Relaxed structures from a DFT study of EtSH adsorbed on θ-TaN(0001), with a full layer of NH in the places of the next N

They can include metastable forms and reference structures, such as a clean host or a free molecule. Learned potentials proposed many of the starting structures, and made any amorphous part.

A slab (C2H18N48STa48), relaxed in r2SCAN+rVV10 with the first 36 atoms held:
117
Lattice="10.1499 0 0 -5.0749 8.79 0 0 0 32" pbc="T T F"
Ta 0 0 5
Ta 5.075 0 5
Ta 2.537 1.465 5
Ta 7.612 1.465 5
Ta 0 2.93 5
Ta 5.075 2.93 5
Ta -2.537 4.395 5
Ta 2.537 4.395 5
Ta 0 5.86 5
Ta 5.075 5.86 5
Ta -2.537 7.325 5
Ta 2.537 7.325 5
N 3.383 0 6.44
N 8.458 0 6.44
N 0.846 1.465 6.44
N 5.921 1.465 6.44
N -1.692 2.93 6.44
N 3.383 2.93 6.44
N 0.846 4.395 6.44
N 5.921 4.395 6.44
N -1.692 5.86 6.44
N 3.383 5.86 6.44
N -4.229 7.325 6.44
N 0.846 7.325 6.44
Ta 0 0 7.88
Ta 5.075 0 7.88
Ta 2.537 1.465 7.88
Ta 7.612 1.465 7.88
Ta 0 2.93 7.88
Ta 5.075 2.93 7.88
Ta -2.537 4.395 7.88
Ta 2.537 4.395 7.88
Ta 0 5.86 7.88
Ta 5.075 5.86 7.88
Ta -2.537 7.325 7.88
Ta 2.537 7.325 7.88
N 3.383 -0.001 9.312
N 8.457 0 9.313
N 0.846 1.465 9.313
N 5.92 1.464 9.313
N -1.692 2.93 9.313
N 3.384 2.929 9.313
N 0.846 4.394 9.313
N 5.921 4.394 9.313
N -1.692 5.859 9.313
N 3.383 5.86 9.312
N -4.229 7.325 9.312
N 0.845 7.324 9.313
Ta 10.149 -0.001 10.769
Ta 2.538 1.464 10.77
Ta 7.611 1.464 10.771
Ta -0.001 2.929 10.77
Ta 5.075 2.928 10.771
Ta 2.538 4.393 10.769
Ta 7.611 4.393 10.773
Ta -0.002 5.857 10.77
Ta 5.075 5.859 10.768
Ta -2.539 7.323 10.769
Ta 2.536 7.324 10.769
Ta -0.001 8.788 10.769
N 8.457 0 12.175
N 0.847 1.464 12.174
N 5.92 1.463 12.176
N -1.692 2.929 12.179
N 3.385 2.929 12.175
N 0.848 4.394 12.174
N 5.921 4.395 12.178
N -1.693 5.857 12.177
N 3.382 5.86 12.173
N 0.844 7.322 12.174
N 5.919 7.326 12.173
N -1.693 8.788 12.174
Ta -0.002 0.003 13.637
Ta 2.539 1.463 13.638
Ta 7.609 1.464 13.642
Ta 0.003 2.93 13.633
Ta 5.078 2.927 13.641
Ta 2.54 4.394 13.638
Ta -0.002 5.854 13.636
Ta 5.074 5.862 13.63
Ta -2.542 7.321 13.635
Ta 2.533 7.324 13.636
Ta -0.004 8.784 13.635
Ta 7.611 4.391 13.654
N 0.848 1.467 14.87
N 5.915 1.457 14.87
N -1.68 2.923 14.877
N 3.383 2.932 14.873
N 0.85 4.395 14.869
N 5.908 4.402 14.871
N -1.687 5.87 14.877
N 3.385 5.863 14.868
N -4.231 7.327 14.867
N 0.845 7.324 14.87
N -1.692 8.789 14.87
N 3.386 8.787 14.873
H 3.381 0.002 15.882
H 5.902 1.427 15.879
H 0.854 1.469 15.882
H -1.581 2.877 15.883
H 3.365 2.939 15.885
H 0.85 4.401 15.881
H 5.844 4.487 15.877
H 3.395 5.87 15.88
H -1.651 5.957 15.885
H 0.853 7.327 15.882
H 5.924 7.317 15.88
H 3.405 8.755 15.884
H 7.614 4.301 16.86
H 7.629 1.533 17.268
H 5.537 2.927 17.472
C 7.101 1.621 18.22
S 7.288 4.421 18.165
H 6.449 0.748 18.324
C 6.284 2.9 18.268
H 7.838 1.598 19.023
H 5.752 2.99 19.217

A slab (C2H18N48STa48), relaxed in r2SCAN+rVV10 with the first 36 atoms held:
117
Lattice="10.1499 0 0 -5.0749 8.79 0 0 0 32" pbc="T T F"
Ta 0 0 5
Ta 5.075 0 5
Ta 2.537 1.465 5
Ta 7.612 1.465 5
Ta 0 2.93 5
Ta 5.075 2.93 5
Ta -2.537 4.395 5
Ta 2.537 4.395 5
Ta 0 5.86 5
Ta 5.075 5.86 5
Ta -2.537 7.325 5
Ta 2.537 7.325 5
N 3.383 0 6.44
N 8.458 0 6.44
N 0.846 1.465 6.44
N 5.921 1.465 6.44
N -1.692 2.93 6.44
N 3.383 2.93 6.44
N 0.846 4.395 6.44
N 5.921 4.395 6.44
N -1.692 5.86 6.44
N 3.383 5.86 6.44
N -4.229 7.325 6.44
N 0.846 7.325 6.44
Ta 0 0 7.88
Ta 5.075 0 7.88
Ta 2.537 1.465 7.88
Ta 7.612 1.465 7.88
Ta 0 2.93 7.88
Ta 5.075 2.93 7.88
Ta -2.537 4.395 7.88
Ta 2.537 4.395 7.88
Ta 0 5.86 7.88
Ta 5.075 5.86 7.88
Ta -2.537 7.325 7.88
Ta 2.537 7.325 7.88
N 8.457 0 9.313
N 0.845 1.464 9.312
N 5.92 1.465 9.313
N -1.692 2.93 9.313
N 3.383 2.929 9.312
N 0.846 4.394 9.313
N 5.92 4.395 9.313
N -1.692 5.859 9.313
N 3.384 5.86 9.313
N 0.846 7.325 9.313
N 5.92 7.324 9.313
N -1.692 8.789 9.312
Ta 2.536 1.463 10.769
Ta 7.611 1.465 10.77
Ta -0.001 2.929 10.77
Ta 5.074 2.929 10.77
Ta 2.538 4.394 10.77
Ta 7.611 4.394 10.771
Ta 0 5.858 10.769
Ta 5.074 5.859 10.773
Ta -2.539 7.322 10.77
Ta 2.538 7.324 10.77
Ta -0.001 8.788 10.77
Ta 5.073 8.788 10.769
N 8.456 0.002 12.174
N 0.844 1.464 12.174
N 5.918 1.464 12.174
N -1.693 2.931 12.176
N 3.381 2.926 12.174
N 0.847 4.393 12.174
N 5.92 4.394 12.179
N -1.689 5.859 12.174
N 3.385 5.859 12.178
N 0.846 7.325 12.174
N 5.92 7.324 12.177
N -1.693 8.787 12.174
Ta 2.533 1.457 13.636
Ta 7.607 1.469 13.638
Ta -0.002 2.929 13.639
Ta 5.07 2.928 13.634
Ta -2.538 4.397 13.642
Ta 2.54 4.391 13.637
Ta 0.007 5.856 13.632
Ta -2.538 7.318 13.636
Ta 2.539 7.325 13.637
Ta -0.002 8.787 13.638
Ta 5.068 8.789 13.633
Ta 5.076 5.859 13.652
N 8.456 0.006 14.87
N 0.846 1.465 14.87
N 5.919 1.466 14.871
N -1.691 2.931 14.874
N 3.38 2.925 14.869
N 0.848 4.396 14.871
N 5.923 4.385 14.877
N -1.68 5.864 14.871
N 3.376 5.861 14.872
N -4.227 7.34 14.87
N 0.847 7.325 14.87
N -1.693 8.789 14.871
H 8.456 0.029 15.882
H 0.853 1.468 15.882
H 5.92 1.465 15.883
H -1.685 2.934 15.886
H 3.361 2.899 15.88
H 5.93 4.282 15.883
H 0.847 4.399 15.883
H -1.597 5.89 15.879
H 3.329 5.86 15.881
H 0.842 7.334 15.883
H -4.174 7.437 15.875
H -1.7 8.786 15.883
H 6.697 5.795 16.904
H 4.303 4.424 17.303
H 4.464 6.938 17.439
C 4.094 4.953 18.235
S -3.533 6.183 18.192
H 3.01 5.087 18.308
C 4.797 6.298 18.259
H 4.422 4.325 19.064
H 4.593 6.83 19.19

A slab (C2H18N48STa48), relaxed in r2SCAN+rVV10 with the first 36 atoms held:
117
Lattice="10.1499 0 0 -5.0749 8.79 0 0 0 32" pbc="T T F"
Ta 0 0 5
Ta 5.075 0 5
Ta 2.537 1.465 5
Ta 7.612 1.465 5
Ta 0 2.93 5
Ta 5.075 2.93 5
Ta -2.537 4.395 5
Ta 2.537 4.395 5
Ta 0 5.86 5
Ta 5.075 5.86 5
Ta -2.537 7.325 5
Ta 2.537 7.325 5
N 3.383 0 6.44
N 8.458 0 6.44
N 0.846 1.465 6.44
N 5.921 1.465 6.44
N -1.692 2.93 6.44
N 3.383 2.93 6.44
N 0.846 4.395 6.44
N 5.921 4.395 6.44
N -1.692 5.86 6.44
N 3.383 5.86 6.44
N -4.229 7.325 6.44
N 0.846 7.325 6.44
Ta 0 0 7.88
Ta 5.075 0 7.88
Ta 2.537 1.465 7.88
Ta 7.612 1.465 7.88
Ta 0 2.93 7.88
Ta 5.075 2.93 7.88
Ta -2.537 4.395 7.88
Ta 2.537 4.395 7.88
Ta 0 5.86 7.88
Ta 5.075 5.86 7.88
Ta -2.537 7.325 7.88
Ta 2.537 7.325 7.88
N 3.383 0 9.313
N 0.845 1.465 9.313
N 5.92 1.464 9.313
N -1.692 2.93 9.313
N 3.383 2.929 9.313
N 0.845 4.395 9.313
N 5.921 4.394 9.313
N -1.692 5.859 9.313
N 3.383 5.86 9.313
N -4.229 7.325 9.312
N 0.845 7.324 9.313
N 3.383 8.789 9.313
Ta 2.536 1.464 10.77
Ta 7.611 1.463 10.769
Ta -0.001 2.929 10.77
Ta 5.075 2.929 10.77
Ta -2.537 4.394 10.772
Ta 2.537 4.394 10.769
Ta -0.001 5.858 10.772
Ta 5.075 5.859 10.77
Ta -2.538 7.324 10.769
Ta 2.536 7.323 10.77
Ta -0.002 8.788 10.77
Ta 5.073 8.789 10.77
N 3.381 0.002 12.174
N 0.844 1.465 12.175
N 5.919 1.463 12.174
N 3.384 2.929 12.175
N 8.457 2.928 12.176
N 0.846 4.394 12.176
N 5.923 4.394 12.176
N -1.692 5.86 12.177
N 3.385 5.86 12.174
N 0.844 7.323 12.177
N 5.919 7.325 12.173
N 3.381 8.787 12.174
Ta 2.534 1.467 13.64
Ta 7.608 1.459 13.632
Ta -0.003 2.929 13.638
Ta 5.076 2.929 13.638
Ta -2.534 4.393 13.645
Ta 2.541 4.395 13.632
Ta -0.002 5.857 13.644
Ta 5.078 5.858 13.636
Ta -2.54 7.327 13.632
Ta 2.534 7.319 13.641
Ta -0.005 8.787 13.637
Ta 5.071 8.789 13.637
N 3.382 0.002 14.871
N 8.458 0.001 14.87
N 0.844 1.465 14.874
N 5.92 1.464 14.869
N 3.385 2.933 14.873
N 8.455 2.919 14.869
N 0.854 4.392 14.866
N 5.921 4.396 14.874
N -1.696 5.87 14.876
N 3.388 5.86 14.87
N -4.228 7.328 14.869
N 0.845 7.329 14.876
H 3.385 0.006 15.883
H 8.461 0.016 15.883
H 0.829 1.453 15.886
H 5.933 1.471 15.881
H 3.404 2.937 15.885
H 8.449 2.859 15.879
H 0.936 4.375 15.871
H 5.923 4.4 15.887
H 3.417 5.867 15.881
H -1.741 5.968 15.882
H -4.225 7.336 15.881
H 0.834 7.368 15.887
H -0.796 4.496 16.892
H 1.63 5.727 17.337
H 1.328 3.225 17.654
S -0.821 4.161 18.198
C 1.763 5.25 18.311
C 0.981 3.951 18.393
H 2.832 5.06 18.45
H 1.433 5.953 19.076
H 1.096 3.487 19.375

A slab (C2H18N48STa48), relaxed in rev-vdW-DF2 with the first 36 atoms held:
117
Lattice="10.1844 0 0 -5.0922 8.8199 0 0 0 32.1088" pbc="T T F"
Ta 0 0 5.017
Ta 5.092 0 5.017
Ta 2.546 1.47 5.017
Ta 7.638 1.47 5.017
Ta 0 2.94 5.017
Ta 5.092 2.94 5.017
Ta -2.546 4.41 5.017
Ta 2.546 4.41 5.017
Ta 0 5.88 5.017
Ta 5.092 5.88 5.017
Ta -2.546 7.35 5.017
Ta 2.546 7.35 5.017
N 3.394 0 6.462
N 8.487 0 6.462
N 0.849 1.47 6.462
N 5.941 1.47 6.462
N -1.698 2.94 6.462
N 3.395 2.94 6.462
N 0.849 4.41 6.462
N 5.941 4.41 6.462
N -1.698 5.88 6.462
N 3.394 5.88 6.462
N -4.243 7.35 6.462
N 0.849 7.35 6.462
Ta 0 0 7.907
Ta 5.092 0 7.907
Ta 2.546 1.47 7.907
Ta 7.638 1.47 7.907
Ta 0 2.94 7.907
Ta 5.092 2.94 7.907
Ta -2.546 4.41 7.907
Ta 2.546 4.41 7.907
Ta 0 5.88 7.907
Ta 5.092 5.88 7.907
Ta -2.546 7.35 7.907
Ta 2.546 7.35 7.907
N 3.395 0 9.344
N 8.487 0 9.345
N 0.849 1.47 9.344
N 5.941 1.47 9.345
N -1.698 2.94 9.345
N 3.395 2.94 9.345
N 0.849 4.41 9.345
N 5.941 4.41 9.345
N -1.698 5.879 9.345
N 3.394 5.88 9.344
N 0.848 7.349 9.344
N -4.244 7.35 9.344
Ta -0.001 0 10.806
Ta 2.546 1.469 10.806
Ta 7.637 1.47 10.807
Ta -0.001 2.939 10.806
Ta 5.093 2.939 10.807
Ta 2.546 4.409 10.806
Ta 7.638 4.408 10.809
Ta -0.001 5.878 10.806
Ta 5.092 5.879 10.805
Ta -2.547 7.348 10.806
Ta 2.545 7.349 10.806
Ta -0.001 8.819 10.806
N 8.487 0 12.216
N 0.85 1.47 12.214
N 5.941 1.469 12.217
N -1.697 2.94 12.219
N 3.396 2.94 12.216
N 0.851 4.41 12.214
N 5.942 4.41 12.218
N -1.698 5.878 12.218
N 3.394 5.881 12.213
N 0.848 7.348 12.214
N -4.244 7.352 12.214
N -1.698 8.819 12.214
Ta -0.001 0.002 13.682
Ta 2.548 1.469 13.682
Ta 7.637 1.469 13.685
Ta 0.003 2.94 13.677
Ta 5.094 2.938 13.684
Ta 2.548 4.409 13.682
Ta 7.637 4.407 13.696
Ta -0.001 5.876 13.681
Ta 5.091 5.882 13.675
Ta -2.549 7.347 13.68
Ta 2.543 7.35 13.681
Ta -0.002 8.815 13.68
N 3.395 0 14.921
N 0.851 1.472 14.921
N 5.937 1.464 14.92
N -1.687 2.935 14.927
N 3.395 2.942 14.924
N 0.852 4.411 14.921
N 5.93 4.416 14.921
N -1.693 5.888 14.927
N 3.397 5.883 14.92
N 0.848 7.35 14.921
N -4.244 7.352 14.919
N 3.398 8.817 14.923
H 3.393 0.002 15.943
H 5.925 1.439 15.939
H 0.857 1.474 15.943
H -1.601 2.894 15.943
H 3.381 2.95 15.946
H 0.854 4.416 15.942
H 5.875 4.489 15.938
H 3.406 5.889 15.942
H -1.662 5.959 15.946
H 5.943 7.343 15.941
H 0.854 7.351 15.943
H 3.415 8.79 15.944
H 7.63 4.284 17.006
H 7.706 1.526 17.396
H 5.552 2.845 17.628
S 7.257 4.421 18.307
C 7.186 1.601 18.363
C 6.317 2.85 18.419
H 6.568 0.696 18.483
H 7.944 1.612 19.158
H 5.79 2.92 19.382

A slab (C2H18N48STa48), relaxed in vdW-DF2 with the first 36 atoms held:
117
Lattice="10.427 0 0 -5.2135 9.03 0 0 0 32.8736" pbc="T T F"
Ta 0 0 5.137
Ta 5.214 0 5.137
Ta 2.606 1.505 5.137
Ta 7.82 1.505 5.137
Ta 0 3.01 5.137
Ta 5.214 3.01 5.137
Ta -2.606 4.515 5.137
Ta 2.606 4.515 5.137
Ta 0 6.02 5.137
Ta 5.213 6.02 5.137
Ta -2.606 7.525 5.137
Ta 2.606 7.525 5.137
N 3.475 0 6.616
N 8.689 0 6.616
N 0.869 1.505 6.616
N 6.083 1.505 6.616
N -1.738 3.01 6.616
N 3.475 3.01 6.616
N 0.869 4.515 6.616
N 6.083 4.515 6.616
N -1.738 6.02 6.616
N 3.475 6.02 6.616
N -4.345 7.525 6.616
N 0.869 7.525 6.616
Ta 0 0 8.095
Ta 5.214 0 8.095
Ta 2.606 1.505 8.095
Ta 7.82 1.505 8.095
Ta 0 3.01 8.095
Ta 5.214 3.01 8.095
Ta -2.606 4.515 8.095
Ta 2.606 4.515 8.095
Ta 0 6.02 8.095
Ta 5.213 6.02 8.095
Ta -2.606 7.525 8.095
Ta 2.606 7.525 8.095
N 3.475 -0.001 9.566
N 8.689 0 9.566
N 0.869 1.505 9.566
N 6.082 1.504 9.566
N -1.738 3.01 9.566
N 3.476 3.01 9.566
N 0.869 4.514 9.566
N 6.082 4.514 9.566
N -1.738 6.019 9.566
N 3.475 6.02 9.566
N -4.345 7.525 9.566
N 0.868 7.524 9.566
Ta -0.001 0 11.065
Ta 2.607 1.504 11.065
Ta 7.82 1.504 11.066
Ta 0 3.009 11.065
Ta 5.214 3.009 11.066
Ta 2.607 4.514 11.065
Ta 7.82 4.513 11.066
Ta -0.001 6.018 11.065
Ta 5.213 6.019 11.064
Ta -2.607 7.524 11.065
Ta 2.606 7.524 11.065
Ta -0.001 9.029 11.064
N 8.689 0 12.507
N 0.87 1.504 12.506
N 6.082 1.504 12.507
N -1.737 3.009 12.508
N 3.477 3.01 12.507
N 0.87 4.514 12.506
N 6.082 4.515 12.508
N -1.739 6.019 12.508
N 3.475 6.02 12.505
N -4.346 7.526 12.505
N 0.868 7.523 12.506
N -1.739 9.029 12.506
Ta -0.001 0.001 14.011
Ta 2.608 1.504 14.011
Ta 7.819 1.504 14.012
Ta 0.002 3.009 14.007
Ta 5.216 3.009 14.013
Ta 2.608 4.514 14.011
Ta 7.819 4.512 14.017
Ta -0.001 6.016 14.01
Ta 5.212 6.021 14.005
Ta -2.609 7.523 14.009
Ta 2.604 7.525 14.01
Ta -0.002 9.026 14.008
N 3.476 -0.001 15.26
N 0.87 1.506 15.26
N 6.08 1.5 15.258
N -1.73 3.007 15.263
N 3.476 3.011 15.263
N 0.871 4.516 15.26
N 6.077 4.521 15.258
N -1.736 6.025 15.263
N 3.477 6.022 15.258
N -4.345 7.526 15.258
N 0.868 7.525 15.26
N 3.477 9.029 15.262
H 0.874 1.507 16.277
H 6.072 1.474 16.273
H -1.682 2.987 16.277
H 3.466 3.018 16.28
H 0.874 4.519 16.277
H 6.051 4.579 16.272
H 3.487 6.026 16.275
H -1.724 6.067 16.279
H 0.872 7.526 16.277
H 6.083 7.517 16.275
H -1.74 9.029 16.277
H 3.486 9.014 16.279
H 7.88 4.394 17.657
H 7.939 1.633 17.926
H 5.726 2.882 17.978
H 6.723 0.734 18.841
C 7.32 1.652 18.826
C 6.399 2.879 18.837
S 7.302 4.509 18.874
H 7.98 1.649 19.695
H 5.786 2.9 19.74
